Relaxed structures: amorphous Ge33Sb33Se34

A learned potential made each cell by melting and quenching, and DFT then relaxed it at 0 K.

A cell of the glass, with its volume free (Ge32Sb32Se33), relaxed in r2SCAN+rVV10:
97
Lattice="13.9971 0 0 0 13.9971 0 0 0 13.9971" pbc="T T T"
Ge 11.524 4.139 0.029
Sb 1.521 12.343 0.283
Se 4.077 13.018 0.285
Se 4.407 2.729 0.492
Ge 1.908 2.742 0.681
Se 3.083 8.425 0.717
Se 11.88 12.174 0.723
Sb 9.475 2.752 1.016
Se 9.457 7.2 1.107
Sb 12.583 1.132 1.581
Se 13.142 3.675 1.731
Ge 8.11 11.845 1.664
Sb 1.95 10.208 2.202
Se 6.126 10.42 2.218
Sb 13.316 8.85 2.302
Sb 1.381 0.805 2.711
Se 7.086 13.855 2.741
Ge 3.771 3.843 2.756
Sb 4.726 12.764 2.793
Se 9.604 4.505 2.945
Se 5.955 4.961 2.947
Ge 12.129 11.213 2.919
Ge 7.582 3.125 3.318
Se 3.988 1.534 3.638
Ge 4.814 7.203 3.761
Sb 9.709 10.946 4.099
Se 7.209 7.804 4.356
Sb 0.211 12.018 4.529
Sb 10.203 1.162 4.561
Sb 0.498 2.739 4.672
Se 10.769 7.054 4.708
Sb 1.044 7.618 4.721
Ge 6.577 10.201 4.762
Se 4.058 9.845 5.124
Sb 13.042 5.623 5.258
Ge 11.131 9.276 5.647
Se 8.375 2.635 5.82
Se 4.261 5.748 5.803
Ge 13.605 9.654 5.802
Sb 6.168 1.046 5.94
Ge 12.4 1.739 6.009
Ge 9.562 12.943 5.995
Se 2.943 13.669 6.441
Sb 2.706 2.29 6.451
Ge 6.715 6.484 6.529
Ge 13.235 13.47 6.584
Ge 2.579 7.119 6.852
Sb 9.797 6.183 7.135
Ge 4.068 9.024 7.379
Sb 7.218 12.766 7.489
Se 11.315 12.358 7.569
Ge 12.327 5.338 7.865
Se 6.332 8.567 7.888
Sb 9.865 8.993 7.921
Se 5.545 2.305 8.122
Se 0.107 9.696 8.142
Ge 12.369 2.795 8.279
Se 1.672 5.493 8.323
Sb 1.214 13.36 8.471
Sb 1.009 2.221 8.804
Se 3.181 10.551 8.915
Sb 9.517 2.38 9.141
Ge 7.191 0.943 9.241
Ge 12.116 9.134 9.392
Se 7.243 5.214 9.516
Ge 3.687 6.185 9.702
Ge 5.236 11.479 9.848
Sb 12.819 6.644 10.19
Sb 8.948 11.788 10.205
Ge 10.179 0.219 10.561
Se 3.896 13.362 10.676
Sb 12.741 13.457 10.687
Ge 8.959 4.328 10.945
Se 3.854 3.884 10.952
Sb 6.254 7.218 10.96
Ge 11.461 11.063 11.008
Sb 8.805 8.498 11.083
Se 2.196 7.438 11.238
Ge 1.293 3.756 11.267
Ge 10.387 6.355 11.291
Sb 5.889 0.696 11.59
Se 12.169 3.082 11.94
Se 5.315 10.05 12.053
Se 1.435 10.921 12.111
Se 1.545 1.537 12.527
Ge 3.116 9.256 12.472
Sb 7.628 12.604 12.738
Se 9.521 0.43 12.884
Ge 13.119 1.048 12.885
Sb 7.47 3.637 13.048
Ge 4.107 4.795 13.208
Ge 11.362 10.229 13.328
Sb 13.217 8.31 13.51
Ge 11.203 6.532 13.609
Sb 6.387 6.219 13.709
Sb 8.858 9.366 13.827
Se 1.803 5.074 13.903

A cell of the glass, with its volume free (Ge34Sb34Se35), relaxed in r2SCAN+rVV10:
103
Lattice="14.442 0 0 0 14.442 0 0 0 14.442" pbc="T T T"
Se 2.407 9.443 0.003
Ge 2.761 6.147 0.066
Se 10.376 10.254 0.298
Sb 8.684 8.136 0.453
Se 5.585 1.687 0.561
Se 0.86 2.923 0.556
Se 6.588 5.775 0.913
Ge 3.29 14.404 0.923
Ge 0.587 5.332 0.964
Se 0.882 12.687 0.976
Sb 8.481 13.26 1.509
Sb 11.46 2.006 1.858
Sb 4.494 7.04 1.867
Se 10.853 6.714 2.496
Se 13.576 9.667 2.548
Sb 11.178 13.663 2.484
Sb 7.077 1.078 2.637
Ge 14.416 2.13 2.807
Sb 9 3.2 2.817
Sb 1.503 10.737 2.793
Se 7.704 8.852 2.897
Sb 5.596 11.296 2.854
Sb 3.908 4.457 2.977
Se 3.944 13.301 3.061
Ge 14.352 4.642 3.293
Ge 9.602 8.057 4.038
Ge 12.525 6.114 4.102
Se 2.106 1.638 4.16
Sb 6.358 4.755 4.466
Ge 13.724 8.221 4.455
Se 10.499 10.151 4.745
Sb 7.685 12.219 4.764
Sb 1.859 8.062 4.87
Sb 1.961 5.169 4.976
Ge 1.083 12.17 5.055
Ge 10.795 14.378 5.069
Ge 9.437 2.003 5.153
Sb 4.393 9.995 5.184
Se 5.42 7.082 5.35
Ge 1.03 0.139 5.667
Sb 5.765 14.068 5.878
Ge 13.04 0.575 6.014
Se 13.196 2.961 5.997
Se 9.09 6.725 5.968
Ge 12.474 9.625 5.998
Ge 11.203 5.663 6.163
Se 13.493 11.737 6.397
Se 2.993 11.752 6.443
Ge 7.529 1.483 6.627
Sb 5.531 3.273 6.718
Ge 10.912 3.285 6.66
Ge 6.4 10.847 6.706
Sb 9.964 12.898 7.177
Ge 1.605 8.091 7.584
Ge 5.759 7.197 7.694
Sb 1.788 3.154 7.78
Sb 2.421 0.359 8.024
Se 0.27 6.18 8.135
Ge 12.351 6.542 8.151
Se 7.157 9.13 8.187
Se 5.991 12.69 8.169
Se 11.761 8.942 8.279
Ge 6.67 4.976 8.406
Sb 12.376 14.195 8.514
Sb 8.602 0.41 8.81
Ge 3.56 7.22 8.808
Sb 10.898 2.177 9.114
Se 1.167 9.875 9.096
Ge 3.088 4.843 9.447
Sb 0.304 1.512 9.648
Ge 13.284 10.644 9.566
Sb 8.879 4.571 9.93
Se 11.922 5.278 9.998
Se 5.253 4.302 10.254
Sb 8.57 7.407 10.457
Se 9.952 11.02 10.814
Sb 4.057 8.719 10.959
Se 5.209 0.829 11.145
Sb 1.821 12.616 11.175
Ge 10.87 13.304 11.212
Sb 4.779 12.705 11.412
Se 1.832 4.67 11.496
Sb 14.216 7.106 11.784
Ge 6.272 7.527 11.958
Se 13.323 9.666 12.056
Sb 1.641 0.843 12.169
Se 12.248 2.137 12.247
Ge 7.61 3.764 12.247
Se 10.281 7.363 12.405
Ge 10.913 9.691 12.519
Ge 2.253 7.745 12.691
Ge 6.808 1.433 12.858
Se 12.507 12.739 12.908
Ge 5.894 5.353 13.061
Sb 3.613 3.933 13.344
Sb 8.931 14.293 13.267
Se 6.732 9.252 13.573
Sb 13.658 0.547 13.734
Ge 2.182 11.648 13.673
Ge 10.46 1.984 13.845
Se 9.398 4.118 13.801
Se 13.277 6.288 14.085
Se 4.495 12.521 14.067

A cell of the glass, with its volume free (Ge32Sb32Se33), relaxed in r2SCAN+rVV10:
97
Lattice="13.9085 0 0 0 13.9085 0 0 0 13.9085" pbc="T T T"
Se 0.081 10.083 0.059
Ge 8.917 2.118 0.283
Sb 0.613 5.532 0.487
Sb 9.054 13.399 0.587
Sb 8.494 6.913 1.052
Ge 12.295 6.974 1.063
Sb 2.076 7.933 1.131
Se 5.808 9.287 1.171
Ge 2.936 13.529 1.437
Se 10.553 5.44 1.745
Se 3.85 3.41 1.825
Sb 12.996 13.436 1.99
Se 5.395 13.657 2.042
Sb 13.472 2.374 2.055
Ge 4.748 5.652 2.145
Ge 13.035 9.148 2.075
Se 11.027 10.497 2.215
Ge 7.833 3.088 2.267
Se 2.674 11.114 2.276
Ge 5.653 2.018 2.703
Ge 7.123 5.378 2.737
Sb 8.494 9.002 3.073
Sb 10.408 13.462 3.209
Ge 4.562 9.699 3.302
Sb 2.163 0.889 3.791
Sb 3.134 7.198 3.815
Ge 11.943 3.39 3.962
Sb 9.529 2.144 4.098
Se 1.266 4.815 4.157
Se 7.931 12.159 4.251
Se 10.385 7.867 4.488
Sb 0.28 8.788 4.523
Sb 12.818 5.842 4.772
Sb 1.977 11.076 4.85
Ge 5.605 11.696 4.78
Sb 0.048 13.174 4.798
Se 6.769 8.182 4.983
Se 5.521 2.021 5.132
Ge 7.034 5.802 5.158
Ge 4.214 13.812 5.197
Ge 11.67 9.787 5.377
Sb 12.936 2.246 6.214
Sb 1.837 3.215 6.195
Sb 9.424 5.04 6.338
Sb 4.616 5.185 6.343
Sb 8.274 0.947 6.455
Sb 9.283 11.219 6.462
Sb 10.861 13.649 6.863
Se 6.157 10.894 7.038
Ge 1.596 7.488 7.078
Se 11.94 8.339 7.35
Sb 9.333 7.756 7.388
Se 3.319 13.642 7.408
Se 4.05 7.561 7.544
Sb 12.413 4.726 7.684
Ge 8.319 3.184 7.91
Ge 1.136 5.202 7.905
Se 0.703 11.142 7.921
Ge 6.093 4.154 8.338
Ge 4.873 12.243 8.512
Se 0.903 1.395 8.932
Se 6.95 6.3 9.066
Sb 0.41 8.882 9.111
Ge 12.684 2.469 9.535
Ge 13.293 12.56 9.604
Se 4.448 3.138 9.708
Se 6.343 13.697 9.707
Ge 9.731 10.28 9.795
Sb 10.912 0.402 9.933
Se 10.182 7.768 9.928
Ge 4.393 7.249 10.123
Se 6.168 9.365 10.086
Ge 9.14 2.615 10.184
Sb 2.147 5.295 10.337
Ge 4.23 10.758 10.477
Se 12.098 10.555 10.591
Se 2.6 9 10.845
Ge 1.952 0.634 10.975
Ge 8.322 6.513 11.11
Se 10.026 4.645 11.157
Ge 4.535 0.146 11.27
Se 0.94 12.473 11.513
Sb 13.669 5.986 11.693
Ge 13.32 3.314 11.795
Ge 4.337 3.865 12.148
Se 8.712 10.617 12.069
Ge 7.581 2.658 12.154
Ge 7.182 8.708 12.321
Se 4.49 11.983 12.509
Se 6.649 4.812 12.618
Se 1.401 2.2 12.73
Se 5.436 1.613 12.953
Sb 11.468 13.663 12.987
Se 11.041 7.851 13.109
Sb 11.446 10.492 13.291
Sb 11.579 2.513 13.765
Sb 4.612 7.247 13.849

A cell of the glass, with its volume free (Ge34Sb34Se35), relaxed in r2SCAN+rVV10:
103
Lattice="14.3142 0 0 0 14.3142 0 0 0 14.3142" pbc="T T T"
Se 0.184 3.187 0.041
Ge 2.047 12.15 0.173
Sb 9.906 11.7 0.652
Ge 13.912 12.163 0.853
Sb 9.549 1.995 1.067
Sb 3.195 0.018 1.334
Sb 3.306 10.205 1.539
Sb 2.132 4.076 1.635
Sb 7.22 3.657 1.682
Se 1.37 6.555 1.695
Se 8.13 8.429 1.92
Se 13.673 14.287 1.939
Se 11.787 8.977 2.071
Se 6.849 12.867 2.365
Se 10.771 5.677 2.522
Ge 4.51 12.423 2.653
Ge 13.433 10.645 2.764
Se 4.692 5.681 2.911
Se 9.899 0.517 3.135
Ge 9.588 9.854 3.248
Ge 1.372 14.127 3.245
Se 5.833 2.101 3.309
Sb 13.063 3.538 3.561
Ge 8.758 4.922 3.635
Sb 5.805 8.305 3.711
Sb 1.426 9.654 3.692
Ge 11.857 7.286 4.024
Ge 4.821 3.959 4.436
Se 12.267 11.972 4.39
Ge 0.595 1.772 4.538
Ge 11.033 2.093 4.552
Sb 8.204 12.383 4.648
Ge 7.62 6.744 4.98
Ge 4.195 12.375 5.061
Se 2.36 3.448 5.168
Sb 1.521 12.132 5.164
Se 9.664 8.024 5.408
Se 9.35 3.533 5.495
Sb 1.07 6.45 5.51
Se 3.736 8.384 5.547
Sb 6.146 10.602 5.652
Sb 4.776 0.452 6.131
Sb 12.909 4.937 6.09
Sb 11.525 0.12 6.286
Sb 7.65 0.348 6.403
Ge 12.141 10.402 6.41
Se 5.557 4.097 6.645
Se 0.055 8.616 6.744
Sb 14.298 0.559 6.843
Se 9.71 11.225 7.123
Ge 6.437 6.339 7.176
Ge 14.046 3.04 7.631
Ge 9.01 8.868 7.842
Sb 2.4 3.396 7.874
Se 1.929 5.938 7.918
Se 13.523 11.817 7.964
Sb 4.217 7.81 8.095
Se 10.532 1.462 8.328
Ge 8.2 12.777 8.28
Sb 1.838 9.608 8.383
Sb 5.773 11.594 8.374
Se 3.391 14.29 8.372
Se 11.232 8.205 8.754
Se 7.961 5.617 8.908
Se 6.222 2.487 9.326
Ge 10.038 13.811 9.672
Ge 12.364 12.851 9.787
Ge 13.182 2.915 9.934
Sb 10.926 4.373 9.923
Sb 6.142 9.286 9.872
Ge 4.778 0.8 10.124
Se 0.921 8.249 10.398
Se 4.174 6.129 10.549
Se 0.427 4.58 10.747
Sb 13.961 0.453 10.827
Ge 11.061 9.307 10.817
Se 6.309 13.404 10.9
Se 9.062 10.618 11.012
Sb 6.746 6.134 11.244
Ge 6.836 3.441 11.436
Ge 12.627 11.08 11.447
Ge 9.26 3.065 11.607
Ge 9.879 0.66 11.836
Ge 0.56 10.138 11.794
Sb 2.547 11.915 11.787
Se 3.387 1.537 11.858
Ge 4.434 9.939 11.874
Ge 11.543 5.488 12.298
Ge 3.518 7.637 12.437
Se 11.587 7.848 12.654
Ge 14.002 5.071 12.952
Sb 12.216 0.625 13.115
Sb 5.798 13.251 13.441
Sb 5.404 2.329 13.463
Sb 3.58 4.549 13.504
Se 9.55 4.62 13.457
Sb 8.681 9.494 13.503
Ge 12.075 12.272 13.521
Ge 1.289 6.928 13.632
Sb 8.527 13.99 13.905
Se 0.389 9.142 13.981
Sb 6.005 10.434 14.018
Se 5.123 6.594 14.053

A cell of the glass, with its volume free (Ge32Sb32Se33), relaxed in r2SCAN+rVV10:
97
Lattice="14.0591 0 0 0 14.0591 0 0 0 14.0591" pbc="T T T"
Se 6.427 5.676 0.008
Se 7.37 0.229 0.06
Ge 13.421 4.337 0.086
Ge 2.455 5.895 0.105
Sb 10.56 3.914 0.15
Se 10.846 7.039 0.162
Ge 2.499 13.737 0.329
Sb 13.477 1.391 0.437
Se 1.9 10.049 0.8
Se 3.013 1.942 0.869
Ge 10.411 9.227 1.029
Se 12.691 9.931 1.058
Se 0.359 13.11 1.207
Se 0.32 6.352 1.375
Sb 4.565 6.096 1.829
Se 4.26 12.792 1.84
Sb 10.573 12.79 1.775
Sb 7.654 12.522 1.94
Sb 7.654 2.82 1.963
Sb 5.721 8.793 2.182
Ge 3.616 10.438 2.371
Ge 12.366 1.964 2.862
Sb 5.027 3.019 3.084
Se 11.392 4.197 3.063
Se 9.264 9.236 3.122
Se 10.319 0.827 3.241
Sb 7.07 0.742 3.803
Ge 9.005 3.89 4.036
Ge 10.585 11.145 3.955
Ge 3.029 13.391 4.08
Se 2.296 10.801 4.428
Se 7.706 5.954 4.524
Se 3.023 7.309 4.612
Se 13.253 12.819 4.703
Sb 0.028 1.238 4.816
Se 0.805 4.213 4.869
Sb 0.455 6.77 4.972
Sb 12.517 9.617 5.023
Ge 5.906 4.518 5.115
Se 5.06 12.881 5.407
Se 9.386 12.416 5.649
Se 10.957 6.07 5.772
Ge 4.065 5.784 6.142
Se 6.947 9.821 6.185
Ge 11.554 13.365 6.316
Sb 9.061 2.593 6.463
Ge 3.655 11.306 6.543
Se 12.212 1.641 6.608
Ge 10.873 8.288 6.611
Se 2.771 1.841 6.742
Sb 6.245 2.531 6.843
Ge 2.287 4.177 6.752
Ge 9.706 4.991 7.556
Ge 8.737 9.017 7.594
Sb 13.641 10.373 7.6
Se 1.827 12.53 7.638
Ge 0.35 6.899 7.754
Ge 5.319 9.829 7.921
Se 2.029 8.577 8.261
Ge 11.636 11.964 8.347
Sb 7.673 6.617 8.436
Sb 4.358 7.347 8.366
Ge 2.996 0.369 8.63
Se 1.168 4.81 8.719
Ge 6.142 4.207 8.942
Sb 12.167 7.983 8.978
Se 5.294 13.996 9.022
Sb 9.244 11.105 9.323
Sb 11.589 4.92 9.429
Sb 8.802 0.648 9.782
Se 12.801 13.364 9.958
Se 6.116 10.285 10.091
Sb 11.471 1.551 10.493
Ge 7.721 3.024 10.465
Se 1.876 0.926 10.685
Sb 3.887 3.85 10.665
Sb 2.822 11.005 10.802
Ge 4.254 6.473 10.989
Sb 8.612 7.296 11.069
Se 0.247 10.493 11.08
Ge 5.378 0.243 11.412
Sb 10.856 9.912 11.43
Sb 9.591 4.638 11.471
Ge 14.029 7.64 11.481
Se 13.652 5.069 11.801
Sb 7.611 12.946 11.872
Ge 3.154 13.357 12.004
Ge 12.629 12.007 12.146
Ge 2.355 7.436 12.232
Ge 6.209 7.311 12.299
Sb 5.888 2.7 12.431
Sb 1.851 3.487 13.019
Ge 3.298 9.543 12.973
Sb 10.878 1.067 13.34
Sb 5.881 9.712 13.494
Se 9.274 10.631 13.521
Ge 13.122 7.886 13.879

A cell of the glass, with its volume free (Ge34Sb34Se35), relaxed in r2SCAN+rVV10:
103
Lattice="14.3265 0 0 0 14.3265 0 0 0 14.3265" pbc="T T T"
Se 3.772 8.997 0.064
Se 4.161 4.931 0.208
Ge 0.186 13.526 0.409
Se 12.952 5.189 0.62
Se 4.443 1.244 0.82
Se 12.028 9.032 0.869
Se 1.609 11.856 1.315
Se 5.545 12.003 1.359
Se 8.923 10.78 1.728
Ge 13.099 7.176 1.897
Se 0.224 0.936 2.081
Se 0.966 8.134 2.151
Se 9.048 0.099 2.258
Sb 4.21 3.407 2.325
Sb 1.324 3.868 2.454
Se 12.15 12.75 2.487
Ge 5.294 14.076 2.505
Ge 7.313 3.317 2.584
Sb 11.846 1.048 2.833
Se 6.591 8.459 2.834
Sb 9.38 8.231 2.886
Se 9.746 3.897 3.013
Ge 6.825 11 3.224
Ge 9.866 12.36 3.276
Ge 7.24 0.958 3.63
Sb 3.11 13.479 3.869
Se 12.15 6.606 4.005
Sb 2.009 6.147 4.056
Ge 9.022 5.784 4.323
Se 6.661 4.901 4.481
Ge 1.224 2.686 4.887
Sb 5.111 7.599 4.918
Sb 11.373 9.233 4.863
Se 3.454 9.649 4.86
Se 3.363 1.566 4.965
Ge 11.527 0.213 5.409
Se 0.444 13.075 5.477
Se 5.043 12.895 5.603
Ge 10.629 12.032 5.71
Ge 7.88 0.47 6.013
Ge 14.234 5.915 5.952
Sb 13.937 1.066 6.435
Se 2.042 4.457 6.37
Se 9.937 1.696 6.48
Sb 0.039 9.817 6.51
Sb 8.097 12.142 6.592
Sb 5.533 4.233 6.745
Ge 3.787 11.143 6.669
Se 12.663 4.051 6.825
Se 9.534 5.698 6.832
Se 6.657 8.158 6.947
Sb 9.949 8.298 7.26
Ge 6.283 1.738 7.44
Ge 1.505 11.929 7.377
Sb 3.887 0.408 7.778
Ge 7.214 5.965 8.075
Sb 12.528 11.319 8.221
Sb 0.482 7.569 8.28
Se 3.152 7.694 8.488
Sb 14.235 4.167 8.946
Se 11.881 7.435 8.873
Ge 4.753 10.705 8.916
Sb 11.063 0.18 9.193
Sb 8.778 12.109 9.365
Sb 13.754 1.214 9.621
Se 2.918 2.147 9.59
Ge 7.172 1.809 9.699
Sb 0.264 12.627 9.835
Se 4.652 13.03 9.861
Ge 6.947 10.217 10.011
Ge 12.274 9.477 10.143
Ge 2.969 9.419 10.155
Sb 5.071 5.419 10.268
Sb 8.296 7.921 10.344
Ge 9.489 1.933 10.422
Ge 6.985 13.782 10.366
Sb 9.882 4.562 10.565
Ge 0.392 8.959 10.789
Ge 12.492 4.35 11.049
Sb 2.231 5.055 11.003
Se 11.991 12.88 11.184
Ge 5.999 3.166 11.392
Sb 10.126 9.81 11.776
Sb 3.982 1.519 11.916
Ge 4.575 8.873 12.101
Ge 0.857 6.99 12.233
Se 6.133 10.712 12.237
Sb 6.367 6.898 12.326
Sb 13.484 2.201 12.35
Ge 8.936 1.155 12.676
Ge 12.936 6.15 12.722
Se 7.565 13.512 12.691
Se 1.4 14.059 12.789
Se 0.457 10.41 12.867
Ge 11.166 7.855 13.26
Sb 2.318 3.435 13.356
Ge 2.621 11.867 13.355
Sb 9.849 4.351 13.452
Sb 7.353 3.024 13.73
Sb 11.289 1.196 13.981
Sb 12.005 12.744 13.975
Se 9.218 6.763 14.132
Ge 1.481 8.486 14.086
